Relaxed surfaces of CsTe2Y3Al4 (P-6m2)

Miller indices refer to the conventional cell with roughly a = 4.4 Å, c = 17.0 Å. A slab's termination, or an adsorbate's site, needn't be the most stable one. Unless it was free, the lattice is the bulk crystal's, which may come from another functional.

A (0001) slab (8 Al, 2 Cs, 4 Te and 6 Y atoms), relaxed in r2SCAN:
20
Lattice="4.4059 0 0 0 7.6313 0 0 0 33.5488" pbc="T T F"
Cs 2.203 1.287 8.538
Te 0 2.577 11.004
Te 2.203 6.323 10.969
Y 2.203 3.835 12.719
Y 0 7.607 12.674
Al 2.203 1.269 14.675
Al 0 5.088 14.683
Al 0 2.541 15.022
Al 2.203 6.36 15.03
Y 2.203 3.814 16.776
Y 0 7.629 16.773
Al 0 2.545 18.519
Al 2.203 6.357 18.527
Al 2.203 1.272 18.866
Al 0 5.085 18.874
Y 0 0.019 20.83
Y 2.203 3.791 20.875
Te 2.203 6.393 22.545
Te 0 2.507 22.58
Cs 0 5.103 25.011

A (0001) slab with Cs beyond the crystal's formula (4 Al, 2 Cs, 2 Te and 3 Y atoms), relaxed in r2SCAN:
11
Lattice="4.4059 0 0 -2.203 3.8157 0 0 0 33.5488" pbc="T T F"
Cs 2.203 1.272 8.433
Te 0 2.544 10.986
Y 0 0 12.764
Al 2.203 1.272 14.681
Al 0 2.544 15.009
Y 0 0 16.774
Al 0 2.544 18.54
Al 2.203 1.272 18.868
Y 0 0 20.785
Te 0 2.544 22.563
Cs 2.203 1.272 25.116
